Relaxed structures from a DFT study of Sr on Ge's site in GeSi3 (P-4m2)

They can include metastable forms and reference structures, such as a clean host or a free molecule. Learned potentials proposed many of the starting structures, and made any amorphous part.

A periodic cell (Ge11Si36Sr, charge -2), relaxed in r2SCAN:
48
Lattice="-3.8855 -7.7711 -5.4926 3.8855 -7.7711 5.4926 -7.7711 3.8855 5.4926" pbc="T T T"
Sr -3.836 -7.777 -4.485
Si -5.9 -5.843 -2.734
Si -2.038 -11.678 -1.53
Si -5.8 -3.878 -1.46
Si -1.989 -3.838 -1.486
Si -5.85 -7.79 -1.419
Si -1.913 -7.742 -1.445
Ge -7.77 -3.861 -0.105
Ge -3.87 -7.778 -0.05
Ge -3.881 -3.896 -0.024
Si 0.005 -9.763 1.269
Si -3.883 -9.727 1.345
Si -7.736 -5.792 1.321
Si 0.008 -5.773 1.28
Si -7.752 -1.945 1.322
Si -3.883 -1.92 1.327
Si -3.875 -5.838 1.364
Si 0.018 -12.591 2.085
Si 0.066 -2.944 2.112
Si -5.811 -9.74 2.691
Si -1.918 -9.733 2.659
Si 1.897 -9.677 2.684
Si -5.818 -5.828 2.699
Si -1.917 -5.838 2.676
Si -5.814 -1.923 2.68
Si -9.587 -5.802 2.763
Si -2.003 -1.983 2.769
Si -9.609 -1.906 2.752
Si -5.851 -7.793 4.013
Si -1.955 -7.787 4.011
Si -5.822 -3.873 4.018
Si -5.829 0.037 4.008
Si -5.918 -11.642 4.068
Si 2.059 -7.78 4.079
Si -1.977 -3.928 4.07
Ge -7.832 -7.85 5.355
Ge -3.911 -7.765 5.428
Ge 0.019 -7.78 5.362
Ge -7.745 -3.875 5.439
Ge -7.794 0.102 5.381
Ge -3.915 -3.918 5.479
Ge -0.017 -3.898 5.455
Ge -3.927 -0.007 5.471
Si -0.016 -5.86 6.816
Si -3.908 -5.853 6.874
Si -3.899 -1.957 6.864
Si -1.925 -5.786 8.187
Si -5.863 -1.991 8.18

A periodic cell (Ge11Si36Sr), relaxed in r2SCAN:
48
Lattice="-3.8855 -7.7711 -5.4926 3.8855 -7.7711 5.4926 -7.7711 3.8855 5.4926" pbc="T T T"
Si -5.845 -5.783 -2.754
Si -1.919 -9.666 -2.653
Si -2.003 -5.725 -2.719
Si -1.972 -11.668 -1.389
Si -5.862 -7.7 -1.388
Si -1.964 -7.674 -1.401
Si -5.847 -3.836 -1.421
Si -1.996 -3.803 -1.383
Sr -10.855 -4.572 -0.095
Ge -0.049 -11.721 0.046
Ge -3.901 -7.75 -0.018
Ge -0.031 -7.785 0
Ge -3.917 -3.878 0.017
Ge -0.058 -3.911 0.011
Ge -7.728 -3.817 0.046
Si -0.031 -13.693 1.421
Si -3.931 -9.695 1.406
Si -0.04 -9.74 1.377
Si -0.051 -5.855 1.417
Si -7.817 -5.806 1.401
Si -3.938 -5.822 1.395
Si -7.845 -1.865 1.421
Si -3.948 -1.916 1.358
Si -0.083 -2.593 1.999
Si -1.973 -9.663 2.735
Si 1.881 -9.654 2.734
Si -5.903 -9.566 2.701
Si -2.003 -5.799 2.744
Si -5.879 -1.881 2.739
Si -5.877 -5.772 2.759
Si 1.877 -5.821 2.752
Si -2.105 -1.898 2.833
Si -4.922 -11.559 3.369
Si -5.89 -7.705 4.119
Si -1.947 -7.739 4.07
Si 2.053 -7.743 4.081
Si -2.012 -3.875 4.122
Si -5.867 -3.825 4.085
Si -5.859 0.061 4.096
Ge 0.057 -7.788 5.399
Ge -3.898 -7.739 5.467
Ge -3.947 -3.873 5.522
Ge -0.042 -3.887 5.503
Ge -3.921 0.028 5.499
Si 0.026 -5.882 6.829
Si -3.949 -5.823 6.889
Si -3.97 -1.914 6.886
Si -1.924 -5.846 8.119

A periodic cell (Ge11Si36Sr, atomic moments summing to 0.9 μB), relaxed in r2SCAN:
48
Lattice="-3.8855 -7.7711 -5.4926 3.8855 -7.7711 5.4926 -7.7711 3.8855 5.4926" pbc="T T T"
Si -1.99 -5.775 -2.76
Si -1.917 -9.693 -2.66
Si -5.88 -5.776 -2.737
Si -1.991 -11.658 -1.393
Si -5.859 -7.701 -1.396
Si -1.954 -7.703 -1.418
Si -5.831 -3.83 -1.412
Si -1.995 -3.833 -1.41
Ge -0.05 -11.685 0.012
Ge -0.024 -7.781 -0.001
Ge -3.89 -7.708 -0.034
Sr -10.892 -4.598 0.047
Ge -3.902 -3.851 0.012
Ge -0.043 -3.923 -0.047
Ge -7.722 -3.841 0.042
Si -0.07 -13.579 1.421
Si -0.04 -9.723 1.394
Si -3.918 -9.638 1.369
Si -7.806 -5.815 1.408
Si -3.921 -5.795 1.391
Si -0.036 -5.838 1.403
Si -7.821 -1.873 1.399
Si -3.931 -1.886 1.358
Si -0.073 -2.818 2.083
Si -1.984 -9.662 2.731
Si -5.874 -9.59 2.684
Si -1.983 -5.781 2.739
Si -5.864 -1.911 2.729
Si 1.884 -9.67 2.755
Si -5.861 -5.784 2.754
Si 1.89 -5.816 2.752
Si -2.074 -1.879 2.799
Si -4.968 -11.604 3.403
Si -5.878 -7.726 4.104
Si -1.954 -7.722 4.065
Si 2.021 -7.726 4.12
Si -5.86 -3.845 4.086
Si -2.008 -3.845 4.098
Si -5.844 0.026 4.074
Ge 0.024 -7.74 5.422
Ge -3.906 -7.736 5.463
Ge -3.935 -3.874 5.516
Ge -0.056 -3.837 5.5
Ge -3.915 0.022 5.499
Si -3.968 -5.818 6.888
Si -0.026 -5.806 6.861
Si -3.956 -1.921 6.889
Si -1.979 -5.87 8.149

A periodic cell (Ge11Si36Sr, charge +2), relaxed in r2SCAN:
48
Lattice="-3.8855 -7.7711 -5.4926 3.8855 -7.7711 5.4926 -7.7711 3.8855 5.4926" pbc="T T T"
Sr -3.875 -7.665 -4.295
Si -5.895 -5.736 -2.671
Si -1.915 -11.721 -1.378
Si -5.809 -7.764 -1.433
Si -1.946 -7.766 -1.412
Si -2.023 -3.838 -1.387
Si -6.009 -3.825 -1.341
Ge -3.866 -11.664 -0.014
Ge -3.885 -7.77 -0.014
Ge -8.066 -3.876 -0.011
Ge -3.977 -3.886 0.007
Si -7.822 -5.849 1.333
Si -7.816 -1.918 1.328
Si 0.017 -9.794 1.378
Si -3.873 -9.726 1.359
Si -3.889 -5.829 1.378
Si 0.013 -5.792 1.37
Si -3.871 -1.941 1.353
Si 0.005 -2.751 1.863
Si 0.022 -12.61 2.031
Si -5.866 -9.708 2.611
Si -1.936 -9.737 2.708
Si -5.855 -5.827 2.665
Si -1.925 -5.824 2.706
Si -5.85 -1.955 2.65
Si -9.651 -5.902 2.816
Si -2.004 -2.003 2.787
Si -9.621 -1.868 2.823
Si -6.121 -11.67 3.887
Si 2.264 -7.776 3.903
Si -5.765 -7.788 3.958
Si -1.807 -7.784 4.004
Si -5.84 -3.89 4.007
Si -5.837 -0.006 3.96
Si -1.949 -3.938 4.116
Ge -7.77 0.021 5.344
Ge -7.678 -7.858 5.363
Ge -3.809 -7.803 5.356
Ge 0.228 -7.777 5.424
Ge -3.933 -3.912 5.448
Ge -3.926 0.012 5.383
Ge -7.736 -3.893 5.476
Si -3.892 -5.896 6.76
Si 0.043 -5.829 6.841
Si -3.899 -1.921 6.76
Si -1.975 -5.861 8.107
Si -5.774 -5.868 8.154
Si -5.778 -1.916 8.157

A periodic cell (Ge11Si36Sr, charge +2, atomic moments summing to 0.9 μB), relaxed in r2SCAN:
48
Lattice="-3.8855 -7.7711 -5.4926 3.8855 -7.7711 5.4926 -7.7711 3.8855 5.4926" pbc="T T T"
Sr -3.873 -7.712 -4.483
Si -5.9 -5.764 -2.703
Si -1.959 -11.732 -1.403
Si -5.791 -7.769 -1.425
Si -1.961 -7.771 -1.435
Si -5.912 -3.829 -1.363
Si -1.984 -3.827 -1.4
Ge -3.872 -7.769 -0.015
Ge -7.924 -3.877 -0.03
Ge -3.923 -3.884 -0.005
Si -7.781 -5.847 1.328
Si -7.781 -1.917 1.331
Si -3.888 -1.934 1.342
Si -3.88 -9.714 1.364
Si 0 -9.74 1.368
Si -3.887 -5.825 1.37
Si 0 -5.824 1.366
Si -0.009 -2.739 1.849
Si 0.009 -12.716 1.924
Si -5.836 -9.722 2.66
Si -1.946 -9.717 2.71
Si -5.841 -5.831 2.684
Si -1.942 -5.833 2.707
Si -5.838 -1.945 2.675
Si -9.649 -5.895 2.774
Si -2.015 -1.991 2.775
Si -9.63 -1.879 2.782
Si -5.965 -11.659 3.97
Si -5.77 -7.785 3.988
Si -1.886 -7.777 4.033
Si 2.082 -7.784 3.982
Si -5.827 -3.887 4.019
Si -5.795 0.004 3.981
Si -1.966 -3.942 4.111
Ge -7.725 -7.787 5.341
Ge -7.748 -0.007 5.342
Ge -3.852 -7.774 5.407
Ge 0.111 -7.773 5.412
Ge -7.749 -3.891 5.437
Ge -3.894 -0.009 5.417
Ge -3.928 -3.903 5.473
Ge -0.004 -3.885 5.481
Si -3.884 -5.869 6.821
Si 0.009 -5.84 6.832
Si -3.887 -1.936 6.82
Si -5.806 -5.834 8.168
Si -1.947 -5.825 8.156
Si -5.812 -1.959 8.175

A periodic cell (Ge11Si36Sr, charge -1, atomic moments summing to 0.4 μB), relaxed in r2SCAN:
48
Lattice="-3.8855 -7.7711 -5.4926 3.8855 -7.7711 5.4926 -7.7711 3.8855 5.4926" pbc="T T T"
Si -5.851 -5.761 -2.749
Si -2.001 -5.715 -2.725
Si -1.919 -9.672 -2.646
Si -1.973 -11.659 -1.386
Si -5.859 -7.681 -1.399
Si -1.958 -7.668 -1.418
Si -5.884 -3.825 -1.413
Si -1.996 -3.794 -1.399
Ge -0.035 -7.79 0
Ge -7.8 -7.739 0.009
Ge -3.894 -7.729 -0.026
Sr -10.904 -4.606 -0.032
Ge -3.925 -3.853 0.004
Ge -0.05 -3.914 -0.028
Ge -0.055 -11.742 0.057
Ge -7.752 -3.826 0.081
Si -0.03 -13.705 1.42
Si -3.934 -9.667 1.392
Si -0.058 -9.75 1.366
Si -7.809 -5.809 1.424
Si -3.93 -5.802 1.387
Si -0.046 -5.837 1.392
Si -7.837 -1.863 1.43
Si -3.936 -1.893 1.354
Si -0.069 -2.773 2.083
Si -1.987 -9.653 2.735
Si 1.859 -9.653 2.724
Si -5.891 -9.595 2.709
Si -1.99 -5.779 2.736
Si 1.876 -5.81 2.745
Si -5.864 -1.893 2.739
Si -5.863 -5.79 2.768
Si -2.079 -1.866 2.801
Si -4.887 -11.591 3.377
Si -5.893 -7.729 4.123
Si -1.945 -7.721 4.06
Si 2.044 -7.744 4.062
Si -5.862 -3.839 4.088
Si -2.001 -3.84 4.097
Si -5.847 0.048 4.079
Ge 0.054 -7.761 5.395
Ge -3.899 -7.741 5.464
Ge -3.933 -3.874 5.519
Ge -0.047 -3.859 5.504
Si 0.008 -5.849 6.838
Si -3.959 -5.826 6.89
Si -3.962 -1.914 6.891
Si -1.943 -5.858 8.132

A periodic cell (Ge11Si36Sr, charge +1, atomic moments summing to 0.5 μB), relaxed in r2SCAN:
48
Lattice="-3.8855 -7.7711 -5.4926 3.8855 -7.7711 5.4926 -7.7711 3.8855 5.4926" pbc="T T T"
Si -1.992 -5.784 -2.757
Si -1.922 -9.688 -2.666
Si -5.869 -5.806 -2.746
Si -1.98 -11.661 -1.385
Si -5.862 -7.719 -1.381
Si -1.964 -7.707 -1.403
Si -5.806 -3.849 -1.426
Si -1.996 -3.839 -1.395
Ge -0.04 -11.67 0.017
Ge -0.025 -7.784 -0.003
Ge -3.898 -7.736 -0.022
Sr -10.84 -4.572 -0.045
Ge -3.9 -3.878 0.019
Ge -0.05 -3.927 -0.009
Ge -7.704 -3.834 0.013
Si -0.068 -13.584 1.418
Si -3.918 -9.674 1.387
Si -0.022 -9.712 1.413
Si -0.041 -5.863 1.423
Si -7.813 -5.81 1.392
Si -3.931 -5.817 1.398
Si -7.827 -1.877 1.392
Si -3.949 -1.915 1.361
Si -0.098 -2.619 1.987
Si -1.973 -9.673 2.735
Si -5.892 -9.556 2.683
Si -1.994 -5.799 2.745
Si -5.881 -1.892 2.735
Si 1.91 -9.665 2.77
Si -5.873 -5.77 2.751
Si 1.891 -5.816 2.759
Si -2.111 -1.907 2.832
Si -4.981 -11.56 3.387
Si -5.874 -7.7 4.109
Si -1.956 -7.738 4.072
Si 2.022 -7.715 4.134
Si -2.02 -3.879 4.122
Si -5.866 -3.83 4.083
Si -5.852 0.049 4.093
Ge 0.024 -7.774 5.424
Ge -3.902 -7.735 5.47
Ge -3.951 -3.873 5.52
Ge -0.051 -3.868 5.499
Ge -3.92 0.023 5.501
Si 0.002 -5.85 6.84
Si -3.951 -5.815 6.89
Si -3.965 -1.92 6.884
Si -1.947 -5.852 8.132

A periodic cell (Ge11Si36Sr, charge +1, atomic moments summing to 1.3 μB), relaxed in r2SCAN:
48
Lattice="-3.8855 -7.7711 -5.4926 3.8855 -7.7711 5.4926 -7.7711 3.8855 5.4926" pbc="T T T"
Sr -3.879 -7.717 -4.543
Si -5.908 -5.778 -2.701
Si -1.96 -11.717 -1.428
Si -5.818 -7.761 -1.415
Si -1.935 -7.766 -1.421
Si -5.902 -3.842 -1.376
Si -1.977 -3.829 -1.405
Ge -3.871 -7.765 -0.025
Ge -7.896 -3.866 -0.033
Ge -3.92 -3.892 -0.007
Si 0.003 -9.75 1.32
Si -7.771 -5.832 1.332
Si 0.003 -5.84 1.313
Si -7.773 -1.917 1.337
Si -3.89 -1.93 1.335
Si -3.872 -9.71 1.354
Si -3.878 -5.833 1.375
Si 0.009 -2.736 1.927
Si 0.025 -12.722 1.975
Si -5.827 -9.722 2.657
Si -1.929 -9.727 2.695
Si -5.833 -5.834 2.691
Si -1.92 -5.828 2.695
Si -5.83 -1.939 2.688
Si -9.622 -5.863 2.792
Si -2.028 -1.972 2.786
Si -9.609 -1.891 2.801
Si -5.939 -11.654 3.967
Si -5.79 -7.796 3.996
Si -1.904 -7.779 4.018
Si 2.041 -7.786 3.96
Si -5.82 -3.891 4.019
Si -5.818 0.019 3.997
Si -1.972 -3.925 4.093
Ge -7.745 -7.806 5.364
Ge -3.861 -7.77 5.412
Ge 0.088 -7.779 5.396
Ge -7.74 -3.903 5.439
Ge -7.763 -0.002 5.387
Ge -3.913 -0.006 5.437
Ge -3.92 -3.912 5.477
Ge -0.005 -3.885 5.469
Si -3.892 -5.866 6.835
Si 0.006 -5.846 6.817
Si -3.894 -1.942 6.828
Si -5.831 -5.842 8.161
Si -1.939 -5.821 8.158
Si -5.835 -1.957 8.162

A periodic cell (Ge11Si36Sr, charge +2), relaxed in r2SCAN:
48
Lattice="-3.8855 -7.7711 -5.4926 3.8855 -7.7711 5.4926 -7.7711 3.8855 5.4926" pbc="T T T"
Si -3.898 -5.987 -3.913
Si -1.935 -9.696 -2.676
Si -1.924 -5.823 -2.668
Si -5.788 -5.797 -2.584
Si -1.949 -11.661 -1.363
Si -5.816 -7.755 -1.299
Si -1.91 -7.754 -1.348
Si -1.941 -3.856 -1.317
Si -5.74 -3.843 -1.27
Ge -0.024 -11.858 0.031
Ge -3.871 -11.572 0.023
Ge -7.769 -7.789 0.048
Ge 0.019 -7.845 0.032
Ge -3.837 -7.664 0.028
Ge -7.721 -3.946 0.055
Ge -3.833 -3.795 0.114
Ge -0.01 -3.815 0.086
Si -0.043 -9.831 1.419
Si -3.79 -9.61 1.374
Si -7.809 -1.971 1.438
Si -7.797 -5.878 1.458
Si -3.881 -5.779 1.476
Si -3.876 -1.857 1.506
Si -0.005 -1.878 1.536
Si -0.015 -5.973 1.553
Si -5.738 -9.766 2.65
Si 1.882 -9.771 2.729
Si -1.931 -9.711 2.828
Si -5.85 -5.918 2.781
Si -5.859 -2.036 2.778
Si -1.944 -1.905 2.844
Si -1.97 -5.832 2.851
Si 0.94 -7.678 3.443
Si -5.001 -11.874 3.453
Si -5.863 -7.898 4.121
Si -5.837 -3.979 4.108
Si -1.929 -3.878 4.144
Si -1.99 -7.758 4.195
Si -5.854 -0.151 4.19
Ge -3.953 -7.851 5.512
Ge -3.891 -3.935 5.492
Ge -0.079 -7.622 5.648
Si -3.967 -5.889 6.871
Si -3.85 -1.996 6.872
Si -0.006 -5.553 7.155
Si -5.779 -1.827 8.184
Si -2.095 -6.086 8.266
Sr -3.957 -3.841 9.95

A periodic cell (Ge11Si36Sr, charge +2), relaxed in r2SCAN:
48
Lattice="-3.8855 -7.7711 -5.4926 3.8855 -7.7711 5.4926 -7.7711 3.8855 5.4926" pbc="T T T"
Sr -3.877 -7.57 -4.276
Si -5.892 -5.732 -2.655
Si -1.906 -11.743 -1.385
Si -5.793 -7.777 -1.44
Si -1.933 -7.788 -1.418
Si -1.995 -3.848 -1.37
Si -6.017 -3.829 -1.324
Ge -3.87 -7.795 -0.016
Ge -8.08 -3.89 -0.005
Ge -3.968 -3.902 0.008
Si -7.813 -5.868 1.326
Si -7.814 -1.935 1.333
Si 0.035 -9.852 1.393
Si -3.86 -9.753 1.358
Si -3.872 -5.854 1.372
Si 0.03 -5.881 1.366
Si -3.861 -1.958 1.356
Si 0.023 -2.661 1.768
Si 0.03 -12.549 2.081
Si -5.858 -9.736 2.606
Si -5.843 -1.981 2.649
Si -1.926 -9.754 2.712
Si -5.842 -5.854 2.652
Si -1.907 -5.846 2.7
Si -9.644 -5.919 2.806
Si -1.98 -2.014 2.772
Si -9.611 -1.87 2.835
Si -6.157 -11.694 3.894
Si -5.75 -7.815 3.948
Si 2.32 -7.788 3.902
Si -1.788 -7.801 4.006
Si -5.827 -3.924 3.997
Si -5.836 -0.036 3.963
Si -1.923 -3.953 4.102
Ge -7.666 -7.922 5.351
Ge -3.797 -7.83 5.351
Ge 0.255 -7.796 5.424
Ge -3.913 -3.932 5.43
Ge -7.754 -0.072 5.373
Ge -3.913 -0.006 5.373
Ge -7.721 -3.953 5.466
Ge 0.035 -3.921 5.477
Si -3.878 -5.918 6.747
Si -3.883 -1.942 6.746
Si 0.052 -5.852 6.851
Si -1.975 -5.887 8.112
Si -5.761 -1.937 8.146
Si -5.746 -5.884 8.16

A periodic cell (Ge11Si36Sr, charge +1, atomic moments summing to 0.4 μB), relaxed in r2SCAN:
48
Lattice="-3.8855 -7.7711 -5.4926 3.8855 -7.7711 5.4926 -7.7711 3.8855 5.4926" pbc="T T T"
Si -1.936 -9.667 -2.711
Si -5.818 -5.791 -2.677
Si -1.916 -5.788 -2.708
Si -1.959 -11.656 -1.423
Si -1.921 -7.725 -1.388
Si -1.96 -3.81 -1.395
Si -5.825 -7.724 -1.339
Si -5.772 -3.838 -1.342
Ge -0.032 -11.766 -0.002
Ge -3.867 -11.61 0.006
Ge -7.77 -7.699 0.025
Ge -3.849 -7.692 0.01
Ge -7.687 -3.836 0.102
Ge -3.847 -3.826 0.058
Si -0.058 -5.659 1.318
Si -3.841 -9.652 1.383
Si -0.028 -9.657 1.408
Si -3.872 -5.782 1.44
Si -7.767 -1.857 1.431
Si 0.008 -13.675 1.521
Si -7.774 -5.799 1.453
Si -3.86 -1.885 1.45
Si -0.004 -1.692 1.508
Si -5.8 -9.601 2.687
Si -1.939 -9.686 2.792
Si -5.826 -5.796 2.776
Si -1.921 -5.78 2.769
Si -5.824 -1.878 2.763
Si -1.936 -1.881 2.808
Si 0.809 -7.761 3.214
Si -5.141 -11.616 3.655
Si -5.836 -7.74 4.127
Si -1.883 -7.732 4.113
Si -5.824 -3.834 4.073
Si -1.919 -3.849 4.11
Si -5.82 0.069 4.106
Ge 0.084 -7.755 5.517
Ge -3.862 -7.744 5.469
Ge -7.755 -3.794 5.468
Ge -3.88 -3.841 5.471
Ge -7.786 0.267 5.457
Si -3.872 -5.796 6.845
Si 0.074 -5.783 6.876
Si -3.9 -1.902 6.865
Si -5.84 -5.892 8.122
Si -5.908 -1.804 8.089
Si -1.889 -5.853 8.15
Sr -4.172 -3.806 9.884

A periodic cell (Ge11Si36Sr), relaxed in r2SCAN:
48
Lattice="-3.8855 -7.7711 -5.4926 3.8855 -7.7711 5.4926 -7.7711 3.8855 5.4926" pbc="T T T"
Si -3.911 -6.055 -3.967
Si -1.937 -9.686 -2.684
Si -5.827 -5.796 -2.666
Si -1.968 -5.775 -2.687
Si -1.967 -11.649 -1.375
Si -1.922 -7.723 -1.384
Si -5.812 -7.739 -1.347
Si -5.842 -3.862 -1.312
Si -1.935 -3.837 -1.333
Ge -0.05 -11.877 0.015
Ge -3.84 -7.762 0.019
Ge -7.77 -7.736 0.01
Ge -3.873 -3.887 0.049
Ge -7.78 -3.883 0.109
Ge -0.006 -3.852 0.09
Si -0.048 -9.882 1.349
Si -3.849 -9.721 1.42
Si -3.87 -5.84 1.43
Si -3.87 -1.957 1.434
Si -7.788 -5.84 1.461
Si -0.008 -1.955 1.536
Si -7.814 -1.939 1.476
Si 0.014 -6.072 1.59
Si -5.8 -9.642 2.707
Si -1.926 -9.72 2.796
Si -5.827 -5.841 2.775
Si -1.973 -5.849 2.834
Si -5.834 -1.93 2.768
Si -1.957 -1.916 2.82
Si -4.884 -11.676 3.424
Si 1.006 -7.715 3.365
Si -5.868 -7.785 4.129
Si -5.831 -3.887 4.081
Si -1.946 -3.882 4.124
Si -5.854 -0.013 4.139
Si -1.961 -7.79 4.16
Ge -3.925 -7.831 5.513
Ge 0.017 -7.78 5.537
Ge -7.761 -3.992 5.483
Ge -3.899 -3.9 5.5
Ge -0.012 -3.898 5.525
Si -3.904 -5.866 6.873
Si 0.035 -5.832 6.925
Si -3.854 -1.925 6.855
Si -5.893 -5.897 8.146
Si -1.932 -5.928 8.185
Si -5.757 -1.82 8.198
Sr -3.89 -3.948 9.962

A periodic cell (Ge11Si36Sr), relaxed in r2SCAN:
48
Lattice="-3.8855 -7.7711 -5.4926 3.8855 -7.7711 5.4926 -7.7711 3.8855 5.4926" pbc="T T T"
Si -5.81 -5.891 -2.681
Si -1.93 -11.747 -1.387
Si -5.817 -7.843 -1.353
Si -1.9 -7.826 -1.365
Si -5.838 -3.923 -1.352
Si -1.912 -3.852 -1.334
Ge 0.019 -11.751 0.025
Ge -3.85 -7.809 0.012
Ge -7.797 -3.925 0.02
Ge -3.877 -3.922 0.033
Si -0.034 -5.696 1.298
Si -3.877 -9.76 1.391
Si -7.75 -5.865 1.427
Si -3.868 -5.878 1.415
Si -7.726 -1.97 1.413
Si -3.847 -1.99 1.446
Si 0.025 -9.649 1.492
Si 0.058 -1.807 1.543
Si 0.119 -13.434 1.708
Si -1.915 -5.875 2.739
Si -5.789 -9.804 2.753
Si -1.961 -9.786 2.769
Si -9.654 -5.89 2.805
Si -5.811 -5.888 2.763
Si -5.8 -1.968 2.768
Si -1.902 -2.01 2.801
Si -9.57 -1.949 2.876
Si 0.759 -7.854 3.202
Si -5.83 -11.729 4.092
Si -5.831 -7.847 4.09
Si -1.992 -7.831 4.086
Si -1.938 -3.965 4.111
Si -5.803 -3.928 4.08
Si -5.791 -0.001 4.083
Sr 3.03 -7.442 5.025
Ge -0.08 -7.858 5.506
Ge -3.915 -7.812 5.497
Ge -3.876 -3.941 5.502
Ge 0.014 -3.937 5.489
Ge -7.727 -3.843 5.485
Ge -3.875 -0.033 5.526
Ge -7.725 0.215 5.488
Si -3.819 -5.882 6.887
Si 0.062 -5.882 6.868
Si -3.866 -1.999 6.899
Si -5.899 -1.901 8.09
Si -5.759 -5.922 8.202
Si -1.849 -5.854 8.211

A periodic cell (Ge11Si36Sr, charge -2), relaxed in r2SCAN:
48
Lattice="-3.8855 -7.7711 -5.4926 3.8855 -7.7711 5.4926 -7.7711 3.8855 5.4926" pbc="T T T"
Si -5.753 -5.717 -2.723
Si -1.901 -11.632 -1.438
Si -5.794 -7.663 -1.398
Si -1.888 -7.721 -1.428
Si -1.951 -3.857 -1.439
Si -5.836 -3.801 -1.383
Sr -0.74 -0.767 -0.059
Ge -3.826 -11.624 -0.01
Ge -7.743 -7.732 -0.008
Ge -3.825 -7.734 -0.009
Ge -7.801 -3.826 -0.021
Ge -3.865 -3.847 0.01
Si 0.015 -9.809 1.329
Si 0.059 -5.818 1.349
Si 0.021 -13.744 1.389
Si -3.83 -9.681 1.39
Si -7.747 -5.772 1.374
Si -3.836 -5.802 1.403
Si -7.773 -1.898 1.393
Si -3.875 -1.912 1.418
Si 0.011 -2.944 2.104
Si -5.765 -9.684 2.728
Si -1.88 -9.675 2.741
Si -5.802 -5.788 2.737
Si -1.863 -5.778 2.731
Si -9.715 -1.903 2.731
Si -5.823 -1.892 2.739
Si -9.647 -5.787 2.763
Si -1.972 -1.869 2.821
Si 0.926 -7.729 3.302
Si -5.772 0.084 4.021
Si -5.903 -11.583 4.097
Si -5.829 -7.748 4.073
Si -1.903 -7.722 4.062
Si -5.789 -3.844 4.069
Si -1.89 -3.848 4.082
Ge -7.744 -0.02 5.378
Ge -7.764 -7.916 5.488
Ge -3.876 -7.737 5.459
Ge -0.019 -7.725 5.54
Ge -7.718 -3.927 5.484
Ge -3.849 -3.874 5.493
Si -3.849 -5.816 6.886
Si 0.07 -5.766 6.912
Si -3.829 -1.915 6.87
Si -5.838 -5.873 8.15
Si -1.874 -5.724 8.21
Si -5.78 -1.845 8.161

A periodic cell (Ge23Si72Sr, charge +2), relaxed in r2SCAN:
96
Lattice="7.7711 0 -10.9852 3.8855 11.6566 -5.4926 7.7711 3.8855 10.9852" pbc="T T T"
Sr 11.639 11.761 -15.293
Si 9.717 11.668 -12.353
Si 9.7 7.722 -12.309
Si 13.572 11.653 -12.349
Ge 7.74 7.773 -10.938
Ge 11.648 7.757 -10.934
Ge 11.639 11.662 -10.938
Si 7.773 5.776 -9.565
Si 11.655 5.813 -9.553
Si 7.767 9.73 -9.57
Si 11.635 9.714 -9.552
Si 15.537 13.596 -9.578
Si 7.774 2.916 -8.963
Si 9.714 5.818 -8.221
Si 9.684 9.717 -8.213
Si 13.584 9.715 -8.231
Si 13.613 13.59 -8.217
Si 5.753 2.027 -8.133
Si 9.779 2.003 -8.137
Si 5.594 11.651 -6.997
Si 5.857 7.768 -6.926
Si 9.711 7.765 -6.883
Si 13.585 7.772 -6.904
Si 9.608 11.651 -6.869
Si 13.55 11.651 -6.88
Si 5.764 3.939 -6.777
Si 9.709 3.931 -6.806
Ge 7.766 7.748 -5.487
Ge 11.659 7.77 -5.484
Ge 15.509 11.642 -5.491
Ge 7.574 11.651 -5.489
Ge 11.586 11.652 -5.478
Ge 7.746 3.888 -5.434
Ge 11.68 3.896 -5.448
Si 3.868 1.919 -4.061
Si 3.876 5.836 -4.057
Si 11.668 5.838 -4.07
Si 7.729 9.697 -4.102
Si 11.64 9.713 -4.085
Si 15.538 9.706 -4.092
Si 11.65 13.599 -4.084
Si 15.548 13.598 -4.113
Si 7.759 1.948 -4.034
Si 7.772 5.833 -4.048
Si 3.851 8.925 -3.6
Si 13.639 5.831 -2.773
Si 9.685 9.704 -2.759
Si 13.597 9.705 -2.758
Si 9.7 13.582 -2.754
Si 13.603 13.592 -2.762
Si 5.797 1.929 -2.715
Si 5.826 5.821 -2.72
Si 9.734 5.829 -2.727
Si 5.865 9.641 -2.651
Si 17.476 9.725 -2.745
Si 17.399 13.557 -2.665
Si 13.835 3.867 -1.508
Si 1.986 3.881 -1.441
Si 5.856 3.879 -1.384
Si 9.798 3.887 -1.396
Si 9.706 7.773 -1.393
Si 13.573 7.764 -1.421
Si 9.701 11.638 -1.419
Si 13.616 11.649 -1.419
Si 5.843 7.712 -1.308
Ge 15.561 7.802 -0.116
Ge 3.898 3.888 0.001
Ge 7.827 3.876 0.006
Ge 11.838 3.882 -0.022
Ge 11.655 7.78 -0.001
Ge 7.781 11.641 0.003
Ge 11.662 11.627 -0.047
Ge 7.8 7.744 0.052
Si 11.653 13.56 1.342
Si 3.86 1.947 1.4
Si 7.791 5.802 1.432
Si 11.681 5.832 1.386
Si 7.76 9.705 1.416
Si 11.657 9.719 1.401
Si 9.713 9.71 2.735
Si 9.74 13.565 2.707
Si 13.561 13.588 2.71
Si 5.833 5.815 2.755
Si 9.742 5.811 2.751
Si 13.587 9.689 2.758
Si 5.815 3.874 4.085
Si 9.713 3.872 4.081
Si 9.716 7.772 4.075
Si 9.664 11.649 4.074
Ge 7.766 7.791 5.45
Ge 11.648 11.575 5.388
Ge 7.763 3.873 5.475
Ge 11.629 3.884 5.5
Ge 11.586 7.766 5.564
Si 7.768 5.856 6.828
Si 9.667 5.831 8.204
